Relaxed structures from a DFT study of atomic H adsorbed on Co/Si-terminated CoSi(100) precovered with 8.5 Cl per nm²

They can include metastable forms and reference structures, such as a clean host or a free molecule. Learned potentials proposed many of the starting structures, and made any amorphous part.

A slab (Cl10Co48Si48), relaxed in rev-vdW-DF2 with the first 48 atoms held:
106
Lattice="12.4992 0 0 -3.1248 9.3744 0 0 0 25" pbc="T T F"
Co 0 2.219 6
Co 6.25 2.219 6
Co 3.125 5.344 6
Co 9.374 5.344 6
Co 0 8.469 6
Co 6.25 8.469 6
Si 0.983 0 6.055
Si 7.232 0 6.055
Si 4.107 3.125 6.055
Si 10.357 3.125 6.055
Si 0.983 6.25 6.055
Si 7.232 6.25 6.055
Si 4.687 0.58 6.874
Si 10.937 0.58 6.874
Co 2.468 1.562 6.929
Co 8.718 1.562 6.929
Si 1.562 3.704 6.874
Si 7.812 3.704 6.874
Co -0.657 4.687 6.929
Co 5.593 4.687 6.929
Si -1.562 6.829 6.874
Si 4.687 6.829 6.874
Co 2.468 7.812 6.929
Co 8.718 7.812 6.929
Co 4.687 2.468 8.21
Co 10.937 2.468 8.21
Co 1.562 5.593 8.21
Co 7.812 5.593 8.21
Co -1.562 8.718 8.21
Co 4.687 8.718 8.21
Si 0.58 1.562 8.264
Si 6.829 1.562 8.264
Si 3.704 4.687 8.264
Si 9.954 4.687 8.264
Si 0.58 7.812 8.264
Si 6.829 7.812 8.264
Co 5.344 0 9.139
Co 11.594 0 9.139
Si 3.125 0.983 9.084
Si 9.374 0.983 9.084
Co 2.219 3.125 9.139
Co 8.469 3.125 9.139
Si 0 4.107 9.084
Si 6.25 4.107 9.084
Co -0.906 6.25 9.139
Co 5.344 6.25 9.139
Si 3.125 7.232 9.084
Si 9.374 7.232 9.084
Co 0.006 2.207 10.41
Co 6.256 2.207 10.41
Co 3.148 5.362 10.404
Co 9.398 5.362 10.404
Co -0.001 8.463 10.439
Co 6.249 8.463 10.439
Si 4.106 3.098 10.473
Si 10.356 3.098 10.473
Si 0.989 6.26 10.469
Si 7.239 6.261 10.469
Si -2.142 9.351 10.537
Si 4.108 9.351 10.537
Co 2.482 1.533 11.312
Co 8.732 1.533 11.311
Si 1.585 3.666 11.287
Si 7.835 3.666 11.287
Co -0.642 4.627 11.3
Co 5.608 4.626 11.299
Si -1.53 6.793 11.327
Si 4.72 6.793 11.327
Si 4.637 0.552 11.367
Si 10.886 0.552 11.368
Co 2.509 7.794 11.36
Co 8.758 7.794 11.36
Co 1.578 5.58 12.52
Co 7.828 5.58 12.52
Co 4.752 2.492 12.587
Co 11.002 2.493 12.587
Si 0.631 1.537 12.727
Si 6.881 1.537 12.726
Si 3.688 4.7 12.715
Si 9.938 4.7 12.715
Co -1.601 8.602 12.728
Co 4.649 8.602 12.729
Si 0.621 7.749 12.772
Si 6.871 7.748 12.773
Co 2.251 3.077 13.432
Co 8.501 3.077 13.432
Co -0.881 6.109 13.409
Co 5.369 6.109 13.408
Co 2.228 9.309 13.435
Co 8.477 9.308 13.435
Si 0.136 3.995 13.511
Si 6.386 3.995 13.511
Si 3.143 7.062 13.673
Si 9.39 7.063 13.674
Si 3.659 1.452 14.288
Si 9.91 1.454 14.292
Cl -0.931 9.256 14.874
Cl 5.32 9.255 14.876
Cl -0.531 4.893 15.413
Cl 5.719 4.893 15.413
Cl 5.197 0.673 15.662
Cl 11.445 0.671 15.664
Cl 2.693 2.948 15.69
Cl 8.943 2.947 15.691
Cl 2.739 6.742 15.722
Cl 8.99 6.74 15.723

A slab (Cl10Co48Si48), relaxed in rev-vdW-DF2 with the first 48 atoms held:
106
Lattice="12.4992 0 0 -3.1248 9.3744 0 0 0 25" pbc="T T F"
Co 0 2.219 6
Co 6.25 2.219 6
Co 3.125 5.344 6
Co 9.374 5.344 6
Co 0 8.469 6
Co 6.25 8.469 6
Si 0.983 0 6.055
Si 7.232 0 6.055
Si 4.107 3.125 6.055
Si 10.357 3.125 6.055
Si 0.983 6.25 6.055
Si 7.232 6.25 6.055
Si 4.687 0.58 6.874
Si 10.937 0.58 6.874
Co 2.468 1.562 6.929
Co 8.718 1.562 6.929
Si 1.562 3.704 6.874
Si 7.812 3.704 6.874
Co -0.657 4.687 6.929
Co 5.593 4.687 6.929
Si -1.562 6.829 6.874
Si 4.687 6.829 6.874
Co 2.468 7.812 6.929
Co 8.718 7.812 6.929
Co 4.687 2.468 8.21
Co 10.937 2.468 8.21
Co 1.562 5.593 8.21
Co 7.812 5.593 8.21
Co -1.562 8.718 8.21
Co 4.687 8.718 8.21
Si 0.58 1.562 8.264
Si 6.829 1.562 8.264
Si 3.704 4.687 8.264
Si 9.954 4.687 8.264
Si 0.58 7.812 8.264
Si 6.829 7.812 8.264
Co 5.344 0 9.139
Co 11.594 0 9.139
Si 3.125 0.983 9.084
Si 9.374 0.983 9.084
Co 2.219 3.125 9.139
Co 8.469 3.125 9.139
Si 0 4.107 9.084
Si 6.25 4.107 9.084
Co -0.906 6.25 9.139
Co 5.344 6.25 9.139
Si 3.125 7.232 9.084
Si 9.374 7.232 9.084
Co 0.014 2.217 10.418
Co 6.261 2.2 10.42
Co 3.15 5.365 10.415
Co 9.396 5.353 10.396
Co 0.021 8.482 10.421
Co 6.242 8.467 10.432
Si 4.112 3.099 10.489
Si 10.36 3.1 10.478
Si 0.988 6.263 10.472
Si 7.238 6.257 10.468
Si -2.148 9.371 10.486
Si 4.107 9.356 10.542
Si 4.682 0.577 11.344
Co 2.498 1.528 11.348
Co 8.743 1.54 11.312
Si 1.587 3.657 11.302
Si 7.843 3.681 11.285
Co -0.646 4.637 11.311
Co 5.614 4.623 11.306
Si -1.551 6.796 11.31
Si 4.726 6.8 11.315
Co 8.744 7.785 11.323
Si 10.89 0.537 11.382
Co 2.468 7.816 11.434
Co 1.573 5.557 12.516
Co 7.846 5.599 12.523
Co 4.728 2.496 12.615
Co 11.005 2.485 12.591
Co -1.557 8.691 12.561
Si 6.903 1.557 12.744
Si 3.69 4.651 12.742
Si 9.947 4.728 12.726
Co 4.641 8.627 12.718
Si 0.619 1.521 12.774
Si 0.549 7.811 12.78
Si 6.883 7.763 12.761
Co 8.516 3.088 13.422
Co 5.368 6.115 13.395
Co -0.872 6.157 13.403
Co 8.533 9.284 13.447
Co 5.287 0.032 13.509
Co 2.254 3.003 13.505
Si 0.117 4.004 13.519
Si 6.419 4.03 13.522
Si 3.203 7 13.569
Si 9.493 7.155 13.707
Si 3.05 0.809 13.77
Si 9.932 1.456 14.309
Cl 5.359 9.234 14.849
Cl 5.562 1.37 15.219
Cl -0.571 4.926 15.385
Cl 5.735 4.967 15.404
Cl 2.524 7.22 15.546
Cl 2.522 3.488 15.581
Cl 2.495 0.122 15.696
Cl 11.471 0.659 15.657
Cl 8.984 2.935 15.688
Cl 8.966 6.709 15.706

A slab (Cl10Co48HSi48), relaxed in rev-vdW-DF2 with the first 48 atoms held:
107
Lattice="12.4992 0 0 -3.1248 9.3744 0 0 0 22.5" pbc="T T F"
Co 0 2.219 6
Co 6.25 2.219 6
Co 3.125 5.344 6
Co 9.374 5.344 6
Co 0 8.469 6
Co 6.25 8.469 6
Si 0.983 0 6.055
Si 7.232 0 6.055
Si 4.107 3.125 6.055
Si 10.357 3.125 6.055
Si 0.983 6.25 6.055
Si 7.232 6.25 6.055
Si 4.687 0.58 6.874
Si 10.937 0.58 6.874
Co 2.468 1.562 6.929
Co 8.718 1.562 6.929
Si 1.562 3.704 6.874
Si 7.812 3.704 6.874
Co -0.657 4.687 6.929
Co 5.593 4.687 6.929
Si -1.562 6.829 6.874
Si 4.687 6.829 6.874
Co 2.468 7.812 6.929
Co 8.718 7.812 6.929
Co 4.687 2.468 8.21
Co 10.937 2.468 8.21
Co 1.562 5.593 8.21
Co 7.812 5.593 8.21
Co -1.562 8.718 8.21
Co 4.687 8.718 8.21
Si 0.58 1.562 8.264
Si 6.829 1.562 8.264
Si 3.704 4.687 8.264
Si 9.954 4.687 8.264
Si 0.58 7.812 8.264
Si 6.829 7.812 8.264
Co 5.344 0 9.139
Co 11.594 0 9.139
Si 3.125 0.983 9.084
Si 9.374 0.983 9.084
Co 2.219 3.125 9.139
Co 8.469 3.125 9.139
Si 0 4.107 9.084
Si 6.25 4.107 9.084
Co -0.906 6.25 9.139
Co 5.344 6.25 9.139
Si 3.125 7.232 9.084
Si 9.374 7.232 9.084
Co 0.007 2.21 10.408
Co 6.256 2.205 10.411
Co 3.153 5.36 10.406
Co 9.383 5.361 10.415
Co -0.001 8.461 10.437
Co 6.245 8.464 10.44
Si 4.106 3.096 10.47
Si 10.354 3.104 10.474
Si 0.991 6.257 10.468
Si 7.235 6.26 10.479
Si 4.105 9.35 10.533
Si -2.141 9.351 10.535
Si 10.904 0.576 11.343
Co 2.481 1.533 11.308
Co 8.734 1.529 11.311
Si 1.587 3.666 11.287
Si 7.833 3.663 11.29
Co -0.639 4.629 11.298
Co 5.608 4.619 11.309
Si -1.531 6.793 11.324
Si 4.723 6.787 11.329
Si 4.634 0.542 11.367
Co 2.51 7.79 11.356
Co 8.753 7.795 11.371
Co 1.586 5.579 12.521
Co 4.743 2.475 12.58
Co 11.005 2.5 12.589
Co 7.832 5.581 12.554
Si 0.636 1.545 12.73
Si 6.877 1.524 12.722
Si 3.694 4.694 12.719
Si 9.945 4.692 12.722
Si 6.845 7.864 12.735
Co -1.594 8.61 12.72
Co 4.638 8.596 12.733
Si 0.623 7.748 12.768
Co 2.253 3.078 13.434
Co 8.497 3.067 13.428
Co -0.874 6.109 13.401
Co 5.399 6.117 13.416
Co 2.222 9.299 13.439
Co 8.474 9.317 13.422
Si 6.367 3.936 13.509
Si 0.14 4.001 13.513
Si 3.139 7.052 13.667
Si 9.427 7.074 13.669
H 7.033 6.273 13.781
Si 3.649 1.444 14.288
Si 9.906 1.44 14.282
Cl -0.935 9.247 14.871
Cl 5.291 9.266 14.889
Cl 5.678 4.742 15.425
Cl -0.519 4.901 15.416
Cl 5.18 0.661 15.665
Cl 11.436 0.668 15.662
Cl 2.668 2.927 15.695
Cl 8.947 2.947 15.683
Cl 2.799 6.722 15.725
Cl 9.027 6.763 15.724

A slab (Cl10Co48HSi48), relaxed in rev-vdW-DF2 with the first 48 atoms held:
107
Lattice="12.4992 0 0 -3.1248 9.3744 0 0 0 22.5" pbc="T T F"
Co 0 2.219 6
Co 6.25 2.219 6
Co 3.125 5.344 6
Co 9.374 5.344 6
Co 0 8.469 6
Co 6.25 8.469 6
Si 0.983 0 6.055
Si 7.232 0 6.055
Si 4.107 3.125 6.055
Si 10.357 3.125 6.055
Si 0.983 6.25 6.055
Si 7.232 6.25 6.055
Si 4.687 0.58 6.874
Si 10.937 0.58 6.874
Co 2.468 1.562 6.929
Co 8.718 1.562 6.929
Si 1.562 3.704 6.874
Si 7.812 3.704 6.874
Co -0.657 4.687 6.929
Co 5.593 4.687 6.929
Si -1.562 6.829 6.874
Si 4.687 6.829 6.874
Co 2.468 7.812 6.929
Co 8.718 7.812 6.929
Co 4.687 2.468 8.21
Co 10.937 2.468 8.21
Co 1.562 5.593 8.21
Co 7.812 5.593 8.21
Co -1.562 8.718 8.21
Co 4.687 8.718 8.21
Si 0.58 1.562 8.264
Si 6.829 1.562 8.264
Si 3.704 4.687 8.264
Si 9.954 4.687 8.264
Si 0.58 7.812 8.264
Si 6.829 7.812 8.264
Co 5.344 0 9.139
Co 11.594 0 9.139
Si 3.125 0.983 9.084
Si 9.374 0.983 9.084
Co 2.219 3.125 9.139
Co 8.469 3.125 9.139
Si 0 4.107 9.084
Si 6.25 4.107 9.084
Co -0.906 6.25 9.139
Co 5.344 6.25 9.139
Si 3.125 7.232 9.084
Si 9.374 7.232 9.084
Co 0.001 2.207 10.411
Co 6.249 2.201 10.412
Co 3.141 5.358 10.408
Co 9.399 5.359 10.405
Co 0.001 8.462 10.443
Co 6.248 8.463 10.435
Si 4.106 3.094 10.471
Si 10.352 3.1 10.471
Si 0.986 6.258 10.476
Si 7.242 6.262 10.464
Si -2.142 9.355 10.537
Si 4.103 9.35 10.537
Co 2.47 1.545 11.322
Co 8.727 1.532 11.311
Si 1.582 3.67 11.282
Si 7.833 3.665 11.285
Co -0.629 4.623 11.303
Co 5.622 4.625 11.286
Si -1.532 6.794 11.324
Si 4.724 6.798 11.32
Si 10.886 0.545 11.365
Si 4.631 0.551 11.373
Co 2.509 7.782 11.372
Co 8.76 7.794 11.356
Co 7.823 5.583 12.517
Co 4.737 2.497 12.601
Co 10.979 2.477 12.584
Co 1.6 5.567 12.565
Si 0.629 1.545 12.739
Si 6.873 1.542 12.725
Si 3.737 4.698 12.68
Si 9.924 4.703 12.706
Co -1.6 8.608 12.725
Co 4.657 8.613 12.723
Si 0.619 7.75 12.776
Si 6.874 7.751 12.768
Co 8.492 3.078 13.433
Co -0.894 6.109 13.397
Co 5.37 6.109 13.399
Co 2.23 9.31 13.436
Co 8.48 9.308 13.435
Co 2.219 3.16 13.477
Si 0.035 3.963 13.497
Si 6.384 3.998 13.514
Si 3.169 7.083 13.679
Si 9.393 7.066 13.673
H 1.841 4.679 13.954
Si 3.673 1.474 14.311
Si 9.905 1.454 14.294
Cl -0.926 9.274 14.857
Cl 5.325 9.255 14.876
Cl -0.551 4.873 15.409
Cl 5.717 4.902 15.412
Cl 5.205 0.646 15.67
Cl 11.443 0.676 15.667
Cl 8.939 2.945 15.692
Cl 2.776 6.747 15.735
Cl 8.997 6.738 15.723
Cl 2.73 2.887 15.751

A slab (Cl10Co48HSi48), relaxed in rev-vdW-DF2 with the first 48 atoms held:
107
Lattice="12.4992 0 0 -3.1248 9.3744 0 0 0 22.5" pbc="T T F"
Co 0 2.219 6
Co 6.25 2.219 6
Co 3.125 5.344 6
Co 9.374 5.344 6
Co 0 8.469 6
Co 6.25 8.469 6
Si 0.983 0 6.055
Si 7.232 0 6.055
Si 4.107 3.125 6.055
Si 10.357 3.125 6.055
Si 0.983 6.25 6.055
Si 7.232 6.25 6.055
Si 4.687 0.58 6.874
Si 10.937 0.58 6.874
Co 2.468 1.562 6.929
Co 8.718 1.562 6.929
Si 1.562 3.704 6.874
Si 7.812 3.704 6.874
Co -0.657 4.687 6.929
Co 5.593 4.687 6.929
Si -1.562 6.829 6.874
Si 4.687 6.829 6.874
Co 2.468 7.812 6.929
Co 8.718 7.812 6.929
Co 4.687 2.468 8.21
Co 10.937 2.468 8.21
Co 1.562 5.593 8.21
Co 7.812 5.593 8.21
Co -1.562 8.718 8.21
Co 4.687 8.718 8.21
Si 0.58 1.562 8.264
Si 6.829 1.562 8.264
Si 3.704 4.687 8.264
Si 9.954 4.687 8.264
Si 0.58 7.812 8.264
Si 6.829 7.812 8.264
Co 5.344 0 9.139
Co 11.594 0 9.139
Si 3.125 0.983 9.084
Si 9.374 0.983 9.084
Co 2.219 3.125 9.139
Co 8.469 3.125 9.139
Si 0 4.107 9.084
Si 6.25 4.107 9.084
Co -0.906 6.25 9.139
Co 5.344 6.25 9.139
Si 3.125 7.232 9.084
Si 9.374 7.232 9.084
Co 0.003 2.215 10.41
Co 6.258 2.21 10.407
Co 3.147 5.364 10.404
Co 9.399 5.362 10.406
Co 0.002 8.461 10.442
Co 6.244 8.46 10.437
Si 4.109 3.099 10.473
Si 10.352 3.1 10.474
Si 0.988 6.263 10.472
Si 7.24 6.258 10.47
Si 4.103 9.349 10.539
Si -2.142 9.35 10.533
Co 2.483 1.53 11.31
Co 8.728 1.532 11.307
Si 1.59 3.662 11.276
Si 7.837 3.668 11.288
Co -0.654 4.633 11.334
Co 5.612 4.63 11.299
Si -1.524 6.801 11.324
Si 4.716 6.794 11.325
Si 10.88 0.541 11.364
Si 4.642 0.56 11.359
Co 2.495 7.793 11.374
Co 8.756 7.791 11.356
Co 1.576 5.56 12.514
Co 7.832 5.581 12.526
Co 4.759 2.497 12.586
Co 10.993 2.47 12.578
Si 0.623 1.524 12.715
Si 6.885 1.543 12.73
Si 3.692 4.703 12.711
Si 9.936 4.698 12.729
Co -1.609 8.601 12.72
Co 4.643 8.601 12.725
Si 6.869 7.746 12.771
Si 0.625 7.775 12.821
Co 2.259 3.077 13.413
Co 8.5 3.076 13.434
Co -0.819 6.128 13.423
Co 5.365 6.111 13.41
Co 2.222 9.313 13.432
Co 8.463 9.298 13.44
Si 0.14 3.947 13.491
Si 6.384 3.998 13.512
Si 3.138 7.066 13.669
Si 9.386 7.067 13.684
Si 9.888 1.439 14.285
Si 3.667 1.461 14.287
H -0.052 7.102 14.319
Cl 5.303 9.238 14.871
Cl -0.999 9.372 14.887
Cl -0.591 4.733 15.382
Cl 5.736 4.909 15.415
Cl 5.171 0.639 15.666
Cl 11.414 0.661 15.667
Cl 8.899 2.921 15.697
Cl 2.746 3.009 15.667
Cl 2.722 6.714 15.714
Cl 9.037 6.734 15.74

A slab (Cl10Co48HSi48), relaxed in rev-vdW-DF2 with the first 48 atoms held:
107
Lattice="12.4992 0 0 -3.1248 9.3744 0 0 0 22.5" pbc="T T F"
Co 0 2.219 6
Co 6.25 2.219 6
Co 3.125 5.344 6
Co 9.374 5.344 6
Co 0 8.469 6
Co 6.25 8.469 6
Si 0.983 0 6.055
Si 7.232 0 6.055
Si 4.107 3.125 6.055
Si 10.357 3.125 6.055
Si 0.983 6.25 6.055
Si 7.232 6.25 6.055
Si 4.687 0.58 6.874
Si 10.937 0.58 6.874
Co 2.468 1.562 6.929
Co 8.718 1.562 6.929
Si 1.562 3.704 6.874
Si 7.812 3.704 6.874
Co -0.657 4.687 6.929
Co 5.593 4.687 6.929
Si -1.562 6.829 6.874
Si 4.687 6.829 6.874
Co 2.468 7.812 6.929
Co 8.718 7.812 6.929
Co 4.687 2.468 8.21
Co 10.937 2.468 8.21
Co 1.562 5.593 8.21
Co 7.812 5.593 8.21
Co -1.562 8.718 8.21
Co 4.687 8.718 8.21
Si 0.58 1.562 8.264
Si 6.829 1.562 8.264
Si 3.704 4.687 8.264
Si 9.954 4.687 8.264
Si 0.58 7.812 8.264
Si 6.829 7.812 8.264
Co 5.344 0 9.139
Co 11.594 0 9.139
Si 3.125 0.983 9.084
Si 9.374 0.983 9.084
Co 2.219 3.125 9.139
Co 8.469 3.125 9.139
Si 0 4.107 9.084
Si 6.25 4.107 9.084
Co -0.906 6.25 9.139
Co 5.344 6.25 9.139
Si 3.125 7.232 9.084
Si 9.374 7.232 9.084
Co 0.006 2.205 10.41
Co 6.257 2.21 10.408
Co 3.134 5.361 10.415
Co 9.402 5.359 10.406
Co -0.004 8.464 10.44
Co 6.248 8.461 10.436
Si 4.104 3.104 10.474
Si 10.355 3.095 10.47
Si 0.985 6.259 10.478
Si 7.24 6.257 10.467
Si -2.145 9.35 10.533
Si 4.108 9.351 10.534
Si 4.655 0.576 11.344
Co 2.484 1.529 11.311
Co 8.731 1.532 11.308
Si 1.583 3.663 11.29
Si 7.837 3.666 11.287
Co -0.641 4.618 11.309
Co 5.611 4.629 11.298
Si -1.527 6.786 11.329
Si 4.718 6.793 11.324
Si 10.884 0.541 11.367
Co 2.504 7.795 11.371
Co 8.761 7.789 11.356
Co 7.835 5.579 12.52
Co 4.755 2.5 12.589
Co 10.993 2.474 12.58
Co 1.583 5.581 12.554
Si 0.628 1.524 12.722
Si 6.886 1.546 12.73
Si 3.696 4.693 12.722
Si 9.944 4.694 12.719
Si 0.597 7.863 12.737
Co -1.609 8.597 12.732
Co 4.657 8.611 12.719
Si 6.873 7.747 12.768
Co 2.248 3.068 13.427
Co 8.502 3.078 13.433
Co -0.849 6.117 13.417
Co 5.375 6.11 13.401
Co 2.226 9.318 13.423
Co 8.473 9.299 13.439
Si 0.117 3.935 13.508
Si 6.389 4.001 13.512
Si 3.178 7.074 13.669
Si 9.39 7.051 13.666
H 0.786 6.265 13.784
Si 3.656 1.441 14.283
Si 9.898 1.445 14.288
Cl 5.316 9.247 14.872
Cl -0.957 9.267 14.891
Cl -0.573 4.738 15.427
Cl 5.73 4.9 15.416
Cl 5.186 0.668 15.663
Cl 11.43 0.661 15.665
Cl 8.918 2.927 15.695
Cl 2.696 2.951 15.682
Cl 9.046 6.72 15.723
Cl 2.779 6.763 15.725

A slab (Cl10Co48HSi48), relaxed in rev-vdW-DF2 with the first 48 atoms held:
107
Lattice="12.4992 0 0 -3.1248 9.3744 0 0 0 22.5" pbc="T T F"
Co 0 2.219 6
Co 6.25 2.219 6
Co 3.125 5.344 6
Co 9.374 5.344 6
Co 0 8.469 6
Co 6.25 8.469 6
Si 0.983 0 6.055
Si 7.232 0 6.055
Si 4.107 3.125 6.055
Si 10.357 3.125 6.055
Si 0.983 6.25 6.055
Si 7.232 6.25 6.055
Si 4.687 0.58 6.874
Si 10.937 0.58 6.874
Co 2.468 1.562 6.929
Co 8.718 1.562 6.929
Si 1.562 3.704 6.874
Si 7.812 3.704 6.874
Co -0.657 4.687 6.929
Co 5.593 4.687 6.929
Si -1.562 6.829 6.874
Si 4.687 6.829 6.874
Co 2.468 7.812 6.929
Co 8.718 7.812 6.929
Co 4.687 2.468 8.21
Co 10.937 2.468 8.21
Co 1.562 5.593 8.21
Co 7.812 5.593 8.21
Co -1.562 8.718 8.21
Co 4.687 8.718 8.21
Si 0.58 1.562 8.264
Si 6.829 1.562 8.264
Si 3.704 4.687 8.264
Si 9.954 4.687 8.264
Si 0.58 7.812 8.264
Si 6.829 7.812 8.264
Co 5.344 0 9.139
Co 11.594 0 9.139
Si 3.125 0.983 9.084
Si 9.374 0.983 9.084
Co 2.219 3.125 9.139
Co 8.469 3.125 9.139
Si 0 4.107 9.084
Si 6.25 4.107 9.084
Co -0.906 6.25 9.139
Co 5.344 6.25 9.139
Si 3.125 7.232 9.084
Si 9.374 7.232 9.084
Co 0.023 2.227 10.396
Co 6.277 2.24 10.415
Co 9.37 5.342 10.436
Co 3.133 5.356 10.432
Co 6.259 8.447 10.419
Co 0.011 8.465 10.417
Si 4.114 3.141 10.472
Si 10.363 3.135 10.465
Si 0.973 6.244 10.493
Si 7.232 6.23 10.542
Si -2.14 9.347 10.473
Si 4.113 9.348 10.487
Si 4.716 0.539 11.296
Si 10.964 0.55 11.28
Co 2.485 1.506 11.306
Co 8.741 1.499 11.304
Si 1.577 3.674 11.309
Si 7.853 3.676 11.313
Co -0.631 4.66 11.34
Si 4.683 6.825 11.345
Co 8.743 7.788 11.312
Co 5.594 4.692 11.434
Si -1.61 6.786 11.379
Co 2.499 7.776 11.354
Co 4.702 2.436 12.515
Co 10.971 2.466 12.516
Co 1.568 5.57 12.602
Co -1.502 8.727 12.592
Co 4.726 8.745 12.613
Si 6.818 1.526 12.74
Si 0.579 1.567 12.708
Co 7.774 5.503 12.717
Si 0.612 7.828 12.733
Si 6.902 7.806 12.744
Si 10.012 4.642 12.774
Si 3.68 4.678 12.791
Co 2.245 3.019 13.383
Co 8.497 2.991 13.39
Co 8.505 9.338 13.423
Si 3.243 0.897 13.528
Si 9.537 0.907 13.522
Co -0.824 6.197 13.474
Co 5.296 6.28 13.511
Co 2.25 9.259 13.506
Si 0.077 3.925 13.649
Si 6.335 3.876 13.566
Si 3.081 7.076 13.779
H 0.688 5.743 13.96
Si 9.906 7.72 14.318
Cl 8.49 6.105 14.853
Cl 5.595 7.626 15.216
Cl 2.542 1.801 15.394
Cl 8.864 1.848 15.406
Cl 5.644 4.119 15.538
Cl 5.653 0.392 15.577
Cl -0.399 3.631 15.682
Cl 2.547 6.426 15.732
Cl -1.063 6.975 15.688
Cl 8.941 9.206 15.691

A slab (Cl10Co48Si48), relaxed in rev-vdW-DF2 with the first 48 atoms held:
106
Lattice="12.4992 0 0 -3.1248 9.3744 0 0 0 22.5" pbc="T T F"
Co 0 2.219 6
Co 6.25 2.219 6
Co 3.125 5.344 6
Co 9.374 5.344 6
Co 0 8.469 6
Co 6.25 8.469 6
Si 0.983 0 6.055
Si 7.232 0 6.055
Si 4.107 3.125 6.055
Si 10.357 3.125 6.055
Si 0.983 6.25 6.055
Si 7.232 6.25 6.055
Si 4.687 0.58 6.874
Si 10.937 0.58 6.874
Co 2.468 1.562 6.929
Co 8.718 1.562 6.929
Si 1.562 3.704 6.874
Si 7.812 3.704 6.874
Co -0.657 4.687 6.929
Co 5.593 4.687 6.929
Si -1.562 6.829 6.874
Si 4.687 6.829 6.874
Co 2.468 7.812 6.929
Co 8.718 7.812 6.929
Co 4.687 2.468 8.21
Co 10.937 2.468 8.21
Co 1.562 5.593 8.21
Co 7.812 5.593 8.21
Co -1.562 8.718 8.21
Co 4.687 8.718 8.21
Si 0.58 1.562 8.264
Si 6.829 1.562 8.264
Si 3.704 4.687 8.264
Si 9.954 4.687 8.264
Si 0.58 7.812 8.264
Si 6.829 7.812 8.264
Co 5.344 0 9.139
Co 11.594 0 9.139
Si 3.125 0.983 9.084
Si 9.374 0.983 9.084
Co 2.219 3.125 9.139
Co 8.469 3.125 9.139
Si 0 4.107 9.084
Si 6.25 4.107 9.084
Co -0.906 6.25 9.139
Co 5.344 6.25 9.139
Si 3.125 7.232 9.084
Si 9.374 7.232 9.084
Co 0.022 2.228 10.396
Co 6.275 2.24 10.415
Co 9.367 5.343 10.432
Co 3.146 5.357 10.421
Co 6.261 8.45 10.421
Co 0.014 8.466 10.418
Si 4.113 3.138 10.472
Si 10.363 3.133 10.468
Si 0.977 6.246 10.486
Si 7.232 6.232 10.542
Si -2.139 9.35 10.477
Si 4.112 9.349 10.489
Si 4.712 0.532 11.302
Si 10.968 0.556 11.284
Co 2.479 1.512 11.31
Co 8.739 1.498 11.306
Si 1.574 3.672 11.309
Si 7.851 3.676 11.315
Co -0.631 4.66 11.323
Si 4.682 6.827 11.345
Co 2.499 7.777 11.349
Co 8.744 7.79 11.311
Co 5.593 4.691 11.433
Si -1.609 6.787 11.381
Co 4.698 2.433 12.516
Co 10.971 2.474 12.522
Co 1.567 5.567 12.561
Co -1.493 8.735 12.591
Co 4.728 8.746 12.615
Si 6.815 1.527 12.742
Si 0.573 1.603 12.726
Co 7.765 5.503 12.717
Si 6.904 7.808 12.744
Si 10.007 4.638 12.76
Si 3.674 4.686 12.779
Si 0.618 7.77 12.775
Co 2.253 3.033 13.402
Co 8.492 2.992 13.396
Co -0.842 6.159 13.446
Co 8.516 9.339 13.422
Si 3.242 0.879 13.519
Si 9.544 0.907 13.523
Co 5.285 6.281 13.508
Co 2.254 9.252 13.504
Si 6.327 3.878 13.569
Si 0.118 4.03 13.707
Si 3.047 7.057 13.768
Si -2.567 7.706 14.308
Cl 8.484 6.11 14.848
Cl 5.564 7.628 15.211
Cl 2.554 1.803 15.385
Cl 8.857 1.845 15.404
Cl 5.644 4.111 15.544
Cl 5.646 0.364 15.579
Cl -0.409 3.585 15.706
Cl 2.498 6.372 15.697
Cl -1.029 6.909 15.657
Cl 8.986 9.186 15.687
